Relaxed structures: Cmc21 Si2N2O(110) on P-3m1 Tm2O2S(01-11)

3 cells of Si2N2O(110) on 3 of Tm2O2S(01-11), with [1-12] along [1-213]; the film is strained by +4.9% and +0.9% in the plane and −2.0% along its normal. The learned potential PET-MAD placed the film on the substrate, for up to three pairs of terminations. DFT then relaxed up to 6 Å on each side of the interface, with the rest of the substrate held and the rest of the film rigid, and the same atoms of each slab alone.

The interface (48 N, 66 O, 21 S, 48 Si and 42 Tm atoms), relaxed in r2SCAN+rVV10:
225
Lattice="-1.8527 7.2256 0 -11.1163 0 0 0 0 51.2" pbc="T T F"
O -9.264 4.564 6.825
O -5.558 4.564 6.825
O -1.853 4.564 6.825
S -9.262 1.327 7.448
S -5.557 1.327 7.448
S -1.851 1.327 7.448
Tm -11.117 3.549 7.468
Tm -7.411 3.549 7.468
Tm -3.706 3.549 7.468
Tm -9.265 6.487 7.859
Tm -5.559 6.487 7.859
Tm -1.854 6.487 7.859
O -11.116 5.514 8.606
O -7.411 5.514 8.606
O -3.705 5.514 8.606
O -11.115 3.018 9.666
O -7.41 3.018 9.666
O -3.704 3.018 9.666
Tm -9.264 2.017 10.411
Tm -5.558 2.017 10.411
Tm -1.853 2.017 10.411
S -9.264 7.148 10.607
S -5.558 7.148 10.607
S -1.853 7.148 10.607
Tm -11.115 5.024 10.764
Tm -7.409 5.024 10.764
Tm -3.704 5.024 10.764
O -9.262 4.013 11.473
O -5.557 4.013 11.473
O -1.851 4.013 11.473
O -9.264 1.576 12.7
O -5.558 1.576 12.7
O -1.853 1.576 12.7
Tm -11.116 0.595 13.407
Tm -7.411 0.595 13.407
Tm -3.705 0.595 13.407
S -11.116 5.701 13.551
S -7.411 5.701 13.551
S -3.705 5.701 13.551
Tm -9.264 3.581 13.694
Tm -5.558 3.581 13.694
Tm -1.853 3.581 13.694
O -11.116 2.6 14.402
O -7.411 2.6 14.402
O -3.705 2.6 14.402
O -11.116 0.151 15.575
O -7.411 0.151 15.575
O -3.705 0.151 15.575
Tm -11.116 6.395 16.283
Tm -7.411 6.395 16.283
Tm -3.705 6.395 16.283
S -9.264 4.276 16.426
S -5.558 4.276 16.426
S -1.853 4.276 16.426
Tm -11.116 2.156 16.569
Tm -7.411 2.156 16.569
Tm -3.705 2.156 16.569
O -9.264 1.175 17.277
O -5.558 1.175 17.277
O -1.853 1.175 17.277
O -11.116 5.951 18.45
O -7.411 5.951 18.45
O -3.705 5.951 18.45
Tm -9.264 4.97 19.158
Tm -5.558 4.97 19.158
Tm -1.853 4.97 19.158
S -11.116 2.85 19.301
S -7.411 2.85 19.301
S -3.705 2.85 19.301
Tm -9.264 0.731 19.444
Tm -5.558 0.731 19.444
Tm -1.853 0.731 19.444
O -9.264 6.975 20.152
O -5.558 6.975 20.152
O -1.853 6.975 20.152
O -9.228 4.541 21.326
O -1.851 4.53 21.327
O -5.599 4.528 21.351
Tm -11.086 3.552 21.982
Tm -3.718 3.581 22.036
S -1.869 1.418 22.076
S -9.227 1.411 22.245
Tm -7.415 3.557 22.161
S -5.561 1.451 22.293
Tm -9.278 6.512 22.332
Tm -5.597 6.537 22.332
Tm -1.818 6.513 22.334
O -3.73 5.569 22.981
O -11.081 5.528 23.07
O -7.453 5.588 23.114
O -11.168 3.038 24.017
O -7.254 3.125 24.341
O -3.613 3.192 24.273
Tm -1.85 1.864 24.665
Tm -5.492 2.232 25.03
S -3.717 0.06 25.057
S -1.838 7.049 25.059
Tm -9.402 2.174 25.156
Tm -11.163 4.878 25.25
Tm -3.701 5.231 25.17
S -7.552 0.141 25.384
Tm -7.449 5.225 25.356
O -9.285 4.234 25.602
O -5.514 4.382 26.028
O -1.005 2.94 26.221
N -10.001 1.809 27.337
N -3.229 4.266 27.293
N -7.625 6.261 27.481
Si -9.175 6.851 27.549
Si -11.621 2.206 27.601
Si -4.869 4.413 27.614
O -10.32 5.684 27.874
O -1.473 0.901 27.951
O -5.736 3.093 28.044
N -7.517 1.086 28.468
N -5.037 5.928 28.461
N -11.842 3.547 28.679
Si -9.117 1.77 28.763
Si -2.344 4.188 28.764
Si -6.65 6.467 28.843
Si -3.66 6.887 29.012
Si -6.158 1.932 29.13
Si -10.47 4.485 29.08
N -4.798 0.91 29.408
N -9.072 3.459 29.354
N -2.298 5.852 29.367
O -3.135 3.11 29.752
O -9.825 0.761 29.855
O -7.217 5.478 30.017
Si -3.546 1.655 30.391
Si -7.849 4.045 30.449
Si -12.17 6.524 30.405
N -2.261 0.485 30.483
N -6.623 2.813 30.532
N -10.855 5.374 30.509
N -4.251 1.986 31.94
N -1.787 6.805 31.944
Si -1.607 0.019 32.027
N -8.595 4.361 31.967
Si -10.25 4.839 32.045
Si -5.921 2.417 32.056
O -6.78 1.141 32.583
O -11.103 3.55 32.583
O -4.309 5.958 32.583
N -1.738 1.425 33.066
N -6.061 3.834 33.066
N -10.384 6.243 33.066
Si -3.336 2.026 33.411
Si -7.659 4.434 33.411
Si -11.982 6.843 33.411
Si -11.49 2.342 33.62
Si -4.697 4.75 33.62
Si -9.02 7.159 33.62
N -10.142 1.285 33.95
N -3.348 3.694 33.95
N -7.671 6.102 33.95
O -4.062 0.994 34.458
O -8.385 3.402 34.458
O -1.592 5.811 34.458
Si -8.913 1.943 34.995
Si -2.119 4.352 34.995
Si -6.442 6.76 34.995
N -7.652 0.75 35.08
N -0.859 3.159 35.08
N -5.182 5.567 35.08
N -9.675 2.236 36.519
N -2.882 4.645 36.519
N -7.205 7.053 36.519
Si -7.02 0.274 36.612
Si -11.343 2.682 36.612
Si -4.55 5.091 36.612
O -1.089 1.399 37.156
O -5.412 3.807 37.156
O -9.735 6.216 37.156
N -7.164 1.683 37.638
N -11.487 4.092 37.638
N -4.694 6.5 37.638
Si -8.762 2.283 37.984
Si -1.969 4.692 37.984
Si -6.292 7.1 37.984
Si -1.477 0.191 38.193
Si -5.8 2.599 38.193
Si -10.123 5.008 38.193
N -4.451 1.543 38.523
N -8.774 3.951 38.523
N -1.981 6.36 38.523
O -9.488 1.251 39.031
O -2.695 3.66 39.031
O -7.018 6.068 39.031
N -1.945 1.017 39.648
Si -3.209 2.199 39.562
N -6.268 3.426 39.648
Si -7.532 4.608 39.562
N -10.591 5.834 39.648
Si -11.855 7.016 39.562
N -10.746 0.085 41.095
N -3.953 2.494 41.095
N -8.276 4.902 41.095
Si -1.31 0.517 41.176
Si -5.633 2.925 41.176
Si -9.956 5.334 41.176
O -6.477 1.596 41.627
O -10.8 4.005 41.627
O -4.007 6.413 41.627
N -1.451 1.914 42.232
N -5.774 4.322 42.232
N -10.097 6.731 42.232
Si -9.827 0.148 42.55
Si -3.034 2.557 42.55
Si -7.357 4.965 42.55
Si -6.882 0.479 42.803
Si -11.205 2.888 42.803
Si -4.412 5.296 42.803
N -9.838 1.823 43.073
N -3.044 4.232 43.073
N -7.367 6.641 43.073
O -3.872 1.606 43.631
O -8.195 4.014 43.631
O -12.518 6.423 43.631
Si -4.073 0.013 43.719
Si -8.396 2.422 43.719
Si -1.602 4.831 43.719
N -7.276 1.363 44.163
N -11.599 3.772 44.163
N -4.805 6.18 44.163

The strained slab of Cmc21 Si2N2O(110) alone (48 N, 24 O and 48 Si atoms), relaxed in r2SCAN+rVV10:
120
Lattice="-1.8527 7.2256 0 -11.1163 0 0 0 0 30.24" pbc="T T F"
N -10.048 1.638 6.751
N -3.255 4.047 6.751
N -7.578 6.455 6.751
Si -11.538 2.022 7.192
Si -4.745 4.43 7.192
Si -9.068 6.838 7.192
O -1.58 0.919 7.324
O -5.903 3.328 7.324
O -10.226 5.736 7.324
N -7.496 1.156 7.823
N -11.819 3.565 7.823
N -5.026 5.973 7.823
Si -9.113 1.761 8.117
Si -2.319 4.17 8.117
Si -6.642 6.578 8.117
Si -6.122 2.061 8.386
Si -10.445 4.47 8.386
Si -3.652 6.879 8.386
N -4.74 1.048 8.687
N -9.063 3.457 8.687
N -2.271 5.865 8.687
O -9.724 0.744 9.287
O -2.931 3.153 9.287
O -7.254 5.561 9.287
N -2.25 0.476 9.842
Si -3.503 1.691 9.753
N -6.573 2.884 9.841
Si -7.826 4.1 9.753
N -10.896 5.293 9.842
Si -12.149 6.508 9.753
N -4.254 1.967 11.285
N -8.577 4.375 11.285
N -1.783 6.784 11.285
Si -1.596 0.005 11.375
Si -5.919 2.414 11.375
Si -10.242 4.822 11.375
O -6.773 1.132 11.916
O -11.096 3.54 11.916
O -4.303 5.949 11.916
N -1.732 1.416 12.399
N -6.055 3.824 12.399
N -10.378 6.233 12.399
Si -3.33 2.016 12.744
Si -7.653 4.424 12.744
Si -11.976 6.833 12.744
Si -11.484 2.332 12.953
Si -4.691 4.741 12.953
Si -9.014 7.149 12.953
N -10.135 1.276 13.283
N -3.342 3.684 13.283
N -7.665 6.093 13.283
O -4.056 0.984 13.791
O -8.379 3.393 13.791
O -1.586 5.801 13.791
Si -8.906 1.933 14.328
Si -2.113 4.342 14.328
Si -6.436 6.751 14.328
N -7.646 0.74 14.413
N -0.852 3.149 14.413
N -5.175 5.558 14.413
Si -7.014 0.264 15.945
N -9.669 2.226 15.852
Si -11.337 2.673 15.945
N -2.876 4.635 15.852
Si -4.544 5.081 15.945
N -7.199 7.043 15.852
O -1.083 1.389 16.489
O -5.406 3.798 16.489
O -9.729 6.206 16.489
N -7.158 1.673 16.972
N -11.481 4.082 16.972
N -4.688 6.491 16.972
Si -8.756 2.273 17.317
Si -1.963 4.682 17.317
Si -6.286 7.09 17.317
Si -1.47 0.181 17.526
Si -5.793 2.59 17.526
Si -10.117 4.998 17.526
N -4.445 1.533 17.856
N -8.768 3.942 17.856
N -1.975 6.35 17.856
O -9.482 1.242 18.364
O -2.689 3.65 18.364
O -7.012 6.059 18.364
Si -3.203 2.19 18.895
Si -7.526 4.598 18.895
Si -11.849 7.007 18.895
N -1.939 1.008 18.981
N -6.262 3.416 18.981
N -10.585 5.825 18.981
N -10.74 0.076 20.428
N -3.947 2.484 20.428
N -8.27 4.893 20.428
Si -1.303 0.507 20.509
Si -5.626 2.916 20.509
Si -9.949 5.324 20.509
O -6.471 1.587 20.96
O -10.794 3.995 20.96
O -4.001 6.404 20.96
N -1.445 1.904 21.565
N -5.768 4.313 21.565
N -10.091 6.721 21.565
Si -9.821 0.139 21.883
Si -3.027 2.547 21.883
Si -7.35 4.956 21.883
Si -6.876 0.469 22.136
Si -11.199 2.878 22.136
Si -4.406 5.287 22.136
N -9.831 1.814 22.406
N -3.038 4.222 22.406
N -7.361 6.631 22.406
O -3.866 1.596 22.964
O -8.189 4.005 22.964
O -12.512 6.413 22.964
Si -4.066 0.004 23.052
Si -8.389 2.412 23.052
Si -1.596 4.821 23.052
N -7.269 1.353 23.497
N -11.592 3.762 23.497
N -4.799 6.171 23.497
